Relaxed structures: amorphous SiO2/HfO2 with an oxide layer of 75% Ti and 25% B

Each slab has the added oxide between SiO2 below and HfO2 above. Learned potentials melted, quenched and relaxed it. DFT then relaxed only its middle, for up to 12 steps.

A slab (B2Hf24O111Si24Ti6), relaxed in r2SCAN:
167
Lattice="10.5 0 0 0 10.5 0 0 0 29" pbc="T T F"
O 6.931 1.698 5.209
O 6.355 4.455 5.438
O 7.755 9.486 5.433
O 8.863 3.273 5.558
O 6.727 7.056 5.708
O 9.401 7.14 5.795
Si 7.271 3.165 5.853
Si 6.895 0.259 6.01
O 0.881 2.665 6.045
O 5.298 10.439 6.012
O 4.234 6.1 6.123
Si 8.002 7.991 6.094
Si 5.842 5.8 6.253
O 1.516 6.285 6.261
O 3.029 1.208 6.63
Si 10.006 3.238 6.695
O 3.01 3.944 6.653
Si 2.876 5.554 6.846
Si 10.464 6.344 6.802
Si 2.219 2.569 6.964
O 10.113 4.796 7.141
Si 4.367 0.51 7.216
O 7.133 3.147 7.465
O 7.339 0.576 7.569
O 8.03 8.326 7.679
O 6.109 5.636 7.841
O 9.803 2.257 8.013
O 5.075 1.674 8.118
O 10.271 7.116 8.226
O 4.183 9.731 8.178
Si 6.678 1.872 8.336
O 2.779 5.827 8.446
O 1.797 2.549 8.544
Si 8.895 7.682 8.884
O 5.792 7.992 9.037
Si 6.243 6.455 9.211
Si 0.363 2.499 9.289
Si 4.509 8.852 9.474
O 7.848 6.542 9.555
O 7.104 2.216 9.824
Si 3.414 6.201 9.89
O 3.339 7.833 9.959
O 5.012 5.813 10.121
O 9.258 8.705 10.051
O 0.357 3.855 10.236
O 0.195 1.227 10.276
O 4.923 9.772 10.725
O 2.457 5.471 10.963
Si 7.259 2.212 11.419
Si 1.256 4.495 11.464
Si 8.869 8.782 11.624
Si 10.038 1.122 11.758
O 8.824 2.184 11.816
O 7.242 8.828 11.769
O 6.529 0.87 11.901
Si 6.004 9.869 11.912
O 6.679 3.567 12.126
O 9.478 10.179 12.13
O 1.98 3.265 12.255
O 9.558 7.603 12.453
O 0.369 5.304 12.563
O 0.608 1.438 12.919
B 1.574 2.347 13.17
O 5.244 9.559 13.311
Si 6.844 3.63 13.748
Ti 10.378 6.601 13.771
O 3.795 7.372 13.797
O 6.753 2.045 14.12
O 8.284 4.137 14.286
Si 4.967 8.354 14.326
O 2.118 2.315 14.44
O 6.268 7.402 14.437
O 5.63 4.41 14.517
O 1.422 7.271 14.485
O 2.321 4.936 14.645
Si 2.827 6.483 14.758
O 8.866 7.729 14.916
O 8.914 0.333 15.427
O 10.055 5.629 15.386
Si 7.444 7.197 15.507
Ti 7.421 1.367 15.598
Ti 2.045 3.526 15.729
O 4.604 8.966 15.825
Ti 8.995 4.426 16.018
O 6.059 0.338 16.126
O 3.899 6.24 16.053
Ti 5.146 4.894 16.198
O 7.303 5.744 16.207
Ti 9.182 9.22 16.202
O 0.258 3.324 16.408
O 3.823 3.481 16.469
O 7.53 2.92 16.555
O 7.319 8.401 16.622
O 0.293 8.719 16.581
B 5.31 9.847 16.624
O 5.573 4.506 18.046
O 5.202 9.735 18.002
O 9.04 4.425 18.095
O 8.966 9.655 18.144
O 2.028 4.343 18.222
O 2.064 1.856 18.317
O 2.074 7.081 18.384
O 9.078 7.16 18.442
O 2.135 9.577 18.37
O 9.054 1.888 18.455
O 5.538 1.973 18.453
Hf 0.309 3.101 18.535
O 5.538 7.227 18.48
Hf 3.751 3.115 18.576
Hf 7.319 3.078 18.615
Hf 0.411 8.373 18.581
Hf 3.723 8.333 18.742
Hf 7.354 8.274 18.676
Hf 2.041 0.47 19.839
Hf 9.042 0.457 19.84
Hf 2.02 5.664 19.828
Hf 5.557 5.726 19.848
Hf 9.078 5.7 19.83
Hf 5.497 0.517 19.863
O 7.187 9.817 19.945
O 0.255 4.512 20.022
O 3.85 4.545 20.005
O 7.286 4.559 20
O 0.25 9.804 20.026
O 3.873 9.763 20.166
O 0.331 1.801 20.276
O 3.758 1.81 20.287
O 7.294 1.806 20.312
O 0.331 7.029 20.297
O 3.768 7.038 20.332
O 7.318 7.037 20.329
O 9.045 0.645 21.975
O 2.047 0.651 21.978
O 5.55 0.652 21.977
O 2.041 5.9 21.976
O 5.548 5.902 21.973
O 9.05 5.895 21.973
O 2.048 3.176 22.166
O 5.547 3.178 22.164
O 9.047 3.171 22.169
O 2.047 8.426 22.167
O 5.547 8.428 22.165
O 9.048 8.423 22.166
Hf 0.297 2.058 22.458
Hf 3.797 2.061 22.459
Hf 7.296 2.058 22.46
Hf 0.296 7.306 22.459
Hf 3.795 7.312 22.456
Hf 7.296 7.309 22.454
Hf 2.046 4.644 23.557
Hf 5.547 4.645 23.555
Hf 9.047 4.643 23.558
Hf 2.047 9.893 23.559
Hf 5.548 9.894 23.558
Hf 9.047 9.892 23.558
O 0.295 0.683 23.93
O 3.797 0.686 23.929
O 7.297 0.685 23.934
O 0.294 5.934 23.934
O 3.795 5.936 23.925
O 7.296 5.936 23.926
O 0.298 3.492 23.984
O 3.797 3.495 23.984
O 7.294 3.495 23.984
O 0.297 8.742 23.986
O 3.798 8.744 23.985
O 7.296 8.743 23.981

A slab (B2Hf24O111Si24Ti6), relaxed in r2SCAN:
167
Lattice="10.5 0 0 0 10.5 0 0 0 29" pbc="T T F"
O 0.493 5.216 5.282
O 2.573 7.153 5.47
O 10.473 7.84 5.725
O 10.097 2.412 5.886
Si 1.056 6.641 5.908
O 5.292 7.533 5.99
O 3.752 9.564 6.022
O 7.954 8.522 6.135
Si 0.107 3.94 6.274
O 7.368 5.939 6.35
Si 3.743 7.962 6.322
O 5.491 1.182 6.489
Si 6.806 7.455 6.605
O 10.063 10.273 6.612
Si 9.496 8.738 6.677
O 2.925 1.389 6.761
Si 4.159 0.345 6.914
O 8.011 1.134 7.022
Si 9.605 1.288 6.994
O 1.523 3.655 6.978
O 6.892 3.44 7.142
O 9.396 4.462 7.212
Si 6.64 1.864 7.42
Si 7.82 4.749 7.375
O 1.114 6.364 7.5
Si 2.595 2.684 7.652
O 3.295 7.754 7.887
O 3.906 3.559 7.971
O 6.683 7.696 8.217
O 9.544 8.254 8.239
O 5.128 5.672 8.439
O 10.08 1.79 8.488
O 4.412 10.347 8.451
Si 2.109 6.927 8.632
O 7.615 5.301 8.894
O 6.284 1.548 8.985
O 2.072 2.208 9.088
Si 4.027 4.717 9.092
Si 6.416 6.373 9.102
O 2.733 5.642 9.391
Si 5.225 0.544 9.696
Si 0.589 2.189 9.693
O 1.153 7.761 9.675
Si 10.018 8.023 9.774
O 0.383 3.667 10.336
O 4.414 4.053 10.481
O 9.312 6.72 10.476
O 9.586 9.375 10.585
O 4.307 1.419 10.701
O 6.641 6.489 10.707
O 5.936 9.948 10.675
O 0.576 0.999 10.79
O 8.242 4.207 11.246
Si 8.108 5.858 11.214
Si 3.995 2.821 11.434
Si 9.81 0.24 11.453
O 8.647 1.43 11.461
O 2.475 2.813 11.957
Ti 1.045 3.906 12.076
Si 8.636 2.923 12.2
Si 5.795 9.774 12.286
O 4.351 9.099 12.601
O 4.893 3.16 12.734
O 10.116 3.147 12.839
O 8.165 6.238 12.768
O 7.061 9.021 12.96
O 10.092 10.257 12.964
O 5.798 0.684 13.091
O 1.588 5.257 13.163
O 7.601 2.842 13.447
O 2.099 10.089 13.644
Ti 5.946 2.274 13.822
Si 3.402 9.189 13.91
B 8.461 6.322 14.073
Si 0.587 10.24 14.239
O 3.109 7.687 14.49
Si 7.369 8.613 14.512
O 8.659 7.597 14.574
O 8.517 5.304 14.934
O 0.341 1.101 15.049
O 4.38 5.134 15.002
Hf 2.379 5.694 14.953
O 6.1 7.817 15.077
O 0.336 8.99 15.234
O 4.254 9.827 15.18
O 5.05 2.319 15.496
O 9.951 3.189 15.5
O 8.012 9.703 15.547
B 10.428 2.001 15.969
O 0.632 5.905 16.005
O 2.502 3.914 16.21
Hf 4.495 7.923 16.235
Ti 4.38 3.936 16.307
Ti 9.664 4.765 16.26
Ti 9.425 8.834 16.436
Hf 4.313 0.761 16.77
O 3.06 6.594 16.821
O 2.336 0.678 16.908
O 0.025 1.917 17.334
O 8.293 4.749 17.648
O 8.364 7.577 17.646
O 10.052 10.058 17.58
O 6.055 0.615 17.665
O 5.515 4.705 17.652
O 3.866 9.29 17.699
O 5.694 7.436 17.803
O 0.405 7.835 17.84
O 3.908 2.54 17.93
O 0.283 4.402 17.952
Hf 1.802 2.639 18.126
Hf 1.548 6.127 18.163
Ti 7.113 6.16 18.212
Hf 1.713 9.56 18.192
O 2.674 4.511 19.004
O 1.583 0.829 19.164
O 2.595 7.756 19.179
Hf 9.944 0.844 19.313
O 8.403 2.258 19.31
Hf 6.779 0.792 19.425
Hf 4.607 4.14 19.405
Hf 9.374 4.197 19.442
Hf 9.461 7.932 19.439
Hf 4.559 7.978 19.45
O 8.35 9.966 19.525
O 8.069 6.143 19.733
O 0.362 2.779 19.892
O 0.18 6.15 19.852
O 5.39 6.057 19.887
O 0.365 9.404 19.934
O 5.73 2.568 19.968
O 5.613 9.605 19.973
O 4.346 0.842 21.591
O 9.596 0.839 21.587
O 4.346 4.346 21.593
O 9.598 4.34 21.583
O 4.345 7.842 21.594
O 9.595 7.84 21.584
O 1.626 0.838 21.79
O 6.875 0.838 21.777
O 1.627 4.337 21.787
O 6.876 4.338 21.778
O 1.626 7.84 21.789
O 6.872 7.836 21.785
Hf 0.513 2.588 22.072
Hf 5.761 2.588 22.068
Hf 0.513 6.088 22.069
Hf 5.759 6.086 22.076
Hf 0.512 9.588 22.072
Hf 5.761 9.588 22.071
Hf 3.1 0.838 23.178
Hf 8.347 0.836 23.169
Hf 3.098 4.338 23.18
Hf 8.349 4.336 23.168
Hf 3.098 7.838 23.18
Hf 8.35 7.835 23.17
O 4.396 2.592 23.545
O 9.644 2.591 23.543
O 9.645 6.086 23.54
O 4.397 9.591 23.549
O 9.645 9.585 23.543
O 1.953 2.589 23.604
O 7.202 2.586 23.592
O 1.953 6.089 23.599
O 4.396 6.089 23.555
O 7.203 6.084 23.598
O 1.954 9.589 23.603
O 7.204 9.589 23.593

A slab (B2Hf24O111Si24Ti6), relaxed in r2SCAN:
167
Lattice="10.5 0 0 0 10.5 0 0 0 29" pbc="T T F"
O 1.396 0.926 5.268
O 4.021 1.155 5.309
O 2.792 8.955 5.314
O 6.609 2.054 5.463
O 0.823 3.657 5.573
Si 2.76 0.124 5.728
O 9.337 1.757 5.715
O 4.731 3.863 5.838
O 4.261 6.503 5.765
Si 0.438 2.083 5.958
Si 5.057 2.26 5.996
Si 2.963 7.455 6.145
O 1.676 6.366 6.162
O 9.622 5.495 6.374
Si 7.914 2.068 6.468
Si 0.707 5.04 6.511
Si 5.08 5.308 6.563
O 6.716 5.609 6.575
Si 8.201 5.135 7.144
O 8.079 3.522 7.172
O 2.84 0.066 7.347
O 0.707 1.94 7.54
O 5.08 1.998 7.608
O 3.342 8.028 7.622
O 7.493 1.018 7.659
O 5.368 9.921 7.922
O 1.086 4.467 8.024
O 4.499 5.243 8.092
Si 3.788 9.513 8.115
Si 6.01 0.874 8.338
O 8.447 5.785 8.601
Si 0.792 3.009 8.743
O 8.85 8.431 9.193
O 0.323 6.8 9.357
O 9.871 3.059 9.548
Si 9.205 6.87 9.501
Si 4.204 5.33 9.707
O 3.698 9.549 9.71
O 9.605 0.478 9.85
O 1.937 2.521 9.766
O 5.999 1.126 9.927
O 2.642 5.729 9.859
Si 9.066 9.547 10.361
O 4.394 3.888 10.499
Si 1.483 6.639 10.465
O 5.079 6.405 10.564
Si 9.521 1.919 10.655
O 1.659 0.042 10.851
O 8.781 6.47 11.012
O 2.101 7.997 11.037
Si 2.808 9.424 11.036
O 7.556 9.818 11.002
Si 1.705 1.612 11.093
Si 6.9 0.798 11.234
O 8.061 1.936 11.325
O 0.264 1.982 11.71
O 9.721 8.916 11.675
O 0.76 6.008 11.808
O 3.084 1.926 11.952
Si 3.814 3.459 11.955
Si 5.343 6.565 12.202
Si 9.669 5.861 12.262
O 3.638 9.799 12.361
O 2.669 4.4 12.457
O 9.224 4.355 12.491
O 6.378 7.756 12.509
O 6.107 0.652 12.604
O 6.074 5.183 12.67
Ti 8.135 8.349 12.707
O 3.906 6.699 12.981
O 4.94 2.97 13.065
Ti 4.386 0.781 13.154
O 9.247 6.926 13.428
Ti 2.275 5.922 13.515
Si 6.049 4.042 13.827
O 7.459 3.381 14.158
O 1.258 7.399 14.232
O 8.469 9.105 14.204
Ti 9.323 3.798 14.289
O 0.4 4.897 14.316
O 10.125 2.194 14.442
Ti 10.283 8.395 14.736
O 4.197 0.6 14.844
O 0.276 10.123 14.988
O 2.697 5.216 15.098
O 5.367 4.595 15.157
Si 0.211 1.154 15.547
O 1.683 1.562 16.049
O 9.044 4.857 15.97
Hf 0.775 5.753 16.122
Hf 4.296 5.722 16.368
O 10.189 7.569 16.367
O 5.516 7.219 16.63
Hf 3.313 0.654 16.701
O 9.609 1.303 16.733
O 2.648 9.287 16.764
O 2.494 6.681 16.941
B 8.328 5.109 17.087
O 4.707 1.946 17.383
O 0.633 4.668 17.744
O 7.556 4.205 17.817
O 8.415 6.297 17.794
B 9.078 1.453 17.944
O 4.649 4.603 17.985
O 4.731 9.862 18.038
O 7.694 1.5 18.122
Ti 2.366 8.142 18.108
O 0.616 9.392 18.221
Hf 5.847 8.169 18.308
O 7.748 9.06 18.293
Hf 6.054 2.859 18.378
Hf 9.596 8.006 18.552
O 2.557 1.064 18.865
O 0.984 7.097 18.949
O 3.919 7.344 18.977
O 9.737 1.29 19.134
Hf 0.643 5.237 19.64
O 6.238 6.633 19.607
Hf 0.897 0.145 19.658
Hf 7.656 0.068 19.704
Hf 4.251 0.258 19.727
Hf 7.863 5.38 19.701
Hf 4.386 5.534 19.751
O 5.907 1.447 19.855
O 9.358 6.688 20.049
O 6.022 4.123 20.139
O 2.545 4.593 20.128
O 9.477 4.119 20.176
O 2.562 9.41 20.183
O 5.994 9.401 20.212
O 9.455 9.448 20.196
O 0.759 0.091 21.832
O 4.269 0.091 21.834
O 7.759 0.091 21.835
O 0.763 5.342 21.831
O 4.267 5.339 21.833
O 7.761 5.341 21.833
O 0.763 2.811 22.021
O 4.266 2.81 22.023
O 7.768 2.811 22.025
O 0.759 8.062 22.035
O 4.263 8.061 22.032
O 7.757 8.06 22.034
Hf 2.515 3.925 22.31
Hf 6.016 3.928 22.31
Hf 9.515 3.925 22.311
Hf 2.511 9.173 22.316
Hf 6.011 9.178 22.321
Hf 9.508 9.174 22.318
Hf 0.761 1.338 23.415
Hf 4.263 1.339 23.416
Hf 7.763 1.339 23.419
Hf 0.76 6.584 23.421
Hf 4.262 6.585 23.421
Hf 7.758 6.585 23.422
O 2.511 0.039 23.788
O 6.012 0.043 23.797
O 9.509 0.04 23.791
O 2.512 2.481 23.834
O 6.014 2.485 23.836
O 9.516 2.483 23.84
O 2.511 5.286 23.788
O 6.012 5.288 23.791
O 9.512 5.288 23.789
O 2.511 7.728 23.844
O 6.008 7.732 23.85
O 9.507 7.729 23.846

A slab (B2Hf24O111Si24Ti6), relaxed in r2SCAN:
167
Lattice="10.5 0 0 0 10.5 0 0 0 29" pbc="T T F"
O 1.267 0.123 5.368
O 2.345 2.781 5.54
O 0.49 7.967 5.473
O 6.557 0.323 5.563
O 9.202 10.196 5.609
O 3.813 0.568 5.68
O 9.549 5.747 5.861
Si 0.176 9.542 5.94
Si 2.338 1.19 5.998
O 1.743 5.409 6.025
O 5.148 8.707 5.969
O 7.135 4.186 6.186
Si 5.132 10.328 6.225
O 4.388 4.452 6.253
Si 0.481 6.482 6.258
O 7.004 6.656 6.282
Si 2.765 4.144 6.395
Si 7.849 10.387 6.493
Si 8.097 5.47 6.562
Si 6.256 7.944 6.9
Si 5.749 4.013 7.077
O 7.51 8.94 7.164
O 1.971 1.234 7.581
O 5.652 2.505 7.631
O 0.181 9.492 7.554
O 7.8 0.941 7.755
O 0.517 6.892 7.832
O 5.297 0.058 7.851
O 2.685 3.723 7.966
O 8.501 5.274 8.137
O 5.387 7.601 8.231
Si 6.307 1.23 8.402
O 5.978 4.854 8.467
Si 0.326 8.301 8.623
Si 2.272 2.344 8.711
Si 7.347 5.19 9.275
O 1.637 8.636 9.532
O 0.939 2.763 9.568
O 9.563 8.177 9.647
O 3.344 1.82 9.806
Si 5.806 7.579 9.774
O 7.13 6.657 9.921
O 6.438 1.121 10.012
O 7.736 4.096 10.374
O 6.089 9.044 10.353
O 4.539 6.968 10.561
Si 6.773 10.351 11.003
Si 1.77 9.016 11.101
O 8.363 10.064 11.084
Si 0.741 3.055 11.155
Si 9.296 8.745 11.157
Si 3.067 1.342 11.349
O 2.812 10.232 11.321
O 9.709 2.837 11.561
O 1.209 4.547 11.648
O 0.268 9.215 11.667
Si 8.356 3.673 11.818
O 1.691 1.982 11.905
O 2.467 7.751 11.879
Si 4.006 7.259 12.036
O 8.556 7.672 12.156
O 4.27 1.871 12.273
O 6.397 5.86 12.327
O 6.187 0.117 12.493
O 7.329 2.719 12.614
O 8.777 5.034 12.636
Si 7.869 6.37 12.844
O 3.734 5.862 12.893
Ti 1.749 5.598 13.018
O 4.954 8.147 12.959
Ti 5.753 2.097 13.329
O 0.551 6.892 13.368
Ti 5.434 5.506 13.871
Ti 5.167 9.714 13.963
O 5.338 3.781 14.068
O 0.921 9.467 14.321
O 3.523 10.192 14.257
O 7.354 6.59 14.401
O 1.8 4.774 14.594
Si 0.894 7.911 14.617
O 5.716 1.037 14.824
O 1.324 2.093 14.827
Hf 1.956 0.348 15.347
O 2.289 7.401 15.279
O 4.949 6.171 15.568
O 10.166 7.6 15.643
O 5.673 8.996 15.6
O 9.683 3.446 15.893
Ti 0.985 3.455 15.906
Hf 3.048 5.804 16.245
Hf 6.811 7.324 16.256
O 9.674 0.733 16.387
O 3.359 1.143 16.634
O 2.994 3.849 16.652
Ti 8.479 2.294 16.781
Si 10.068 6.582 16.849
Hf 5.257 0.318 16.86
O 8.579 5.933 16.916
O 0.884 5.578 16.981
O 6.939 3.211 17.075
O 7.989 8.572 17.085
O 1.095 10.001 17.086
O 7.189 0.717 17.261
B 10.277 10.481 17.284
O 1.088 2.625 17.675
O 6.327 6.389 18.029
O 3.22 6.169 18.203
Hf 3.219 2.639 18.252
O 5.725 9.354 18.31
O 10.171 7.212 18.37
O 3.429 9.493 18.366
O 4.931 1.537 18.492
O 8.904 2.498 18.543
O 9.894 10.182 18.6
Hf 7.775 9.722 18.741
B 4.545 8.881 18.887
Hf 6.54 2.664 18.994
O 4.689 3.942 19.049
Hf 8.302 6.112 18.969
Hf 1.275 6.068 19.139
Hf 1.548 9.745 19.105
Hf 0.155 2.978 19.386
O 9.991 4.855 19.361
Hf 5.003 5.928 19.404
O 2.013 1.137 19.634
O 1.988 4.174 19.651
O 7.235 4.557 19.727
O 4.583 7.854 19.746
O 7.799 7.896 19.747
O 7.343 0.92 19.799
O 1.828 7.885 19.776
O 0.813 2.66 21.349
O 6.056 6.16 21.34
O 6.059 9.656 21.348
O 6.059 2.666 21.355
O 0.804 6.164 21.353
O 0.806 9.655 21.355
O 3.337 2.659 21.548
O 8.585 2.663 21.543
O 3.33 6.16 21.541
O 3.334 9.658 21.543
O 8.583 6.163 21.552
O 8.584 9.664 21.556
Hf 2.221 0.909 21.834
Hf 7.472 0.913 21.838
Hf 2.22 4.409 21.832
Hf 7.469 4.413 21.833
Hf 2.216 7.91 21.837
Hf 7.471 7.912 21.833
Hf 4.805 2.66 22.937
Hf 10.056 2.662 22.932
Hf 4.807 6.159 22.925
Hf 10.054 6.161 22.94
Hf 4.805 9.657 22.93
Hf 10.057 9.661 22.942
O 0.85 0.911 23.305
O 6.098 0.909 23.306
O 0.849 4.413 23.305
O 6.099 4.416 23.305
O 0.848 7.912 23.315
O 6.098 7.906 23.301
O 3.659 0.908 23.361
O 8.91 0.918 23.366
O 3.658 4.411 23.358
O 8.908 4.41 23.362
O 3.658 7.909 23.357
O 8.907 7.912 23.367

A slab (B2Hf24O111Si24Ti6), relaxed in r2SCAN:
167
Lattice="10.5 0 0 0 10.5 0 0 0 29" pbc="T T F"
O 7.506 3.908 5.163
O 10.264 2.8 5.441
O 5.923 6.235 5.353
Si 8.931 3.667 5.949
Si 6.281 4.722 5.924
O 4.933 3.802 5.996
O 3.517 6.931 5.982
O 5.306 8.948 5.995
O 1.143 0.468 6.071
O 2.437 2.69 6.077
Si 5.055 7.336 6.218
O 4.754 1.205 6.288
O 9.44 5.187 6.259
Si 0.943 2.064 6.356
O 1.452 8.335 6.477
Si 3.985 2.627 6.625
O 1.377 5.684 6.802
Si 2.263 7.018 6.985
Si 4.836 10.209 6.953
Si 1.723 9.815 7.056
O 8.547 2.899 7.332
O 6.855 5.044 7.413
O 3.308 9.922 7.381
Si 10.419 5.594 7.48
O 5.298 7.05 7.806
O 0.447 2.175 7.926
O 3.798 2.827 8.23
O 10.167 6.987 8.257
O 5.816 10.239 8.259
Si 6.586 6.3 8.398
Si 9.658 3 8.511
O 7.691 7.498 8.463
O 1.031 9.946 8.477
O 2.628 7.058 8.565
O 10.247 4.505 8.663
Si 9.09 7.545 9.31
Si 5.085 10.107 9.744
O 9.06 2.331 9.802
Si 3.656 2.466 9.787
O 6.465 5.749 9.932
O 9.598 8.949 9.91
Si 2.92 7.661 10.035
O 4.143 8.786 9.974
Si 0.608 9.662 10.035
O 4.446 1.06 10.094
O 2.136 2.192 10.181
O 4.18 3.778 10.618
O 8.895 6.499 10.574
O 1.623 8.474 10.571
O 6.284 9.927 10.815
O 3.175 6.324 10.948
O 0.566 0.395 11.059
Si 7.615 5.591 11.069
Si 8.722 2.647 11.337
O 7.884 4.034 11.358
Si 3.301 4.794 11.575
O 7.883 1.356 11.83
Ti 1.242 2.145 11.785
O 1.993 3.981 12.032
Si 7.024 0.031 12.072
O 10.058 2.777 12.19
O 7.324 6.302 12.508
O 7.809 9.273 12.723
O 4.235 5.081 12.912
Ti 8.347 7.644 13.197
O 6.043 0.593 13.299
O 1.862 1.442 13.399
O 10.137 7.993 13.433
O 7.45 2.958 14.203
Si 6.814 1.476 14.44
Si 4.235 5.42 14.454
Si 1.67 0.909 14.885
O 5.601 6.213 14.868
O 3.069 6.484 14.924
O 1.161 9.821 14.854
O 7.993 0.495 15.017
O 8.242 7.567 15.047
Ti 10.295 8.69 15.075
O 4.066 4.095 15.383
Si 8.248 3.621 15.475
O 9.806 3.93 15.467
O 3.182 0.925 15.59
O 5.645 1.529 15.577
O 0.666 1.716 15.857
Ti 6.741 6.869 16.047
Hf 4.873 10.133 15.979
O 7.476 4.884 16.142
O 0.577 7.332 16.13
O 6.027 8.56 16.132
Ti 2.537 7.181 16.468
Hf 4.044 2.643 16.618
O 7.994 2.529 16.71
O 3.417 8.859 16.681
O 9.752 9.678 16.717
Ti 8.547 0.637 16.764
B 0.006 6.305 16.953
Hf 0.321 3.297 17.121
O 0.874 5.287 17.13
O 9.359 6.544 17.619
O 2.348 2.929 17.689
O 4.777 0.453 17.795
O 3.23 6.293 17.79
O 5.53 3.113 17.925
O 6.271 6.177 17.86
O 7.392 10.344 17.887
O 9.776 1.322 18.13
Hf 7.241 4.261 18.149
O 1.978 0.417 18.399
O 9.24 3.937 18.473
Hf 0.193 9.853 18.596
O 1.655 8.347 18.692
Hf 3.425 9.612 18.683
B 7.188 9.825 19.171
O 6.672 8.59 19.36
O 9.483 8.612 19.509
Hf 9.279 6.709 19.642
Hf 5.532 1.821 19.659
Hf 2.218 1.98 19.741
Hf 2.435 6.633 19.654
Hf 5.663 6.892 19.694
O 7.313 2.884 19.77
O 3.979 8.061 19.801
Hf 9.338 2.284 19.858
O 0.637 3.12 19.877
O 3.96 2.865 20.011
O 7.476 5.723 20.067
O 0.54 5.944 20.129
O 3.993 0.331 20.214
O 7.347 0.272 20.159
O 4.08 5.606 20.215
O 0.319 0.513 20.273
O 2.223 6.838 21.834
O 5.721 6.842 21.833
O 9.227 6.839 21.837
O 2.224 1.591 21.85
O 5.725 1.595 21.85
O 9.225 1.59 21.851
O 2.224 4.309 22.035
O 5.726 4.314 22.037
O 9.228 4.309 22.033
O 2.224 9.564 22.041
O 5.726 9.567 22.045
O 9.224 9.563 22.041
Hf 0.474 0.178 22.333
Hf 3.974 0.178 22.332
Hf 7.476 0.179 22.334
Hf 0.476 5.426 22.316
Hf 3.974 5.425 22.316
Hf 7.478 5.425 22.314
Hf 2.225 2.841 23.432
Hf 5.726 2.843 23.432
Hf 9.227 2.843 23.432
Hf 2.223 8.084 23.423
Hf 5.724 8.085 23.423
Hf 9.224 8.087 23.424
O 0.478 1.544 23.809
O 3.976 1.543 23.808
O 7.476 1.546 23.809
O 3.974 3.986 23.848
O 7.478 3.988 23.847
O 0.478 6.789 23.793
O 3.973 6.788 23.791
O 7.473 6.791 23.787
O 0.475 3.988 23.851
O 0.472 9.231 23.854
O 3.973 9.229 23.852
O 7.475 9.231 23.856
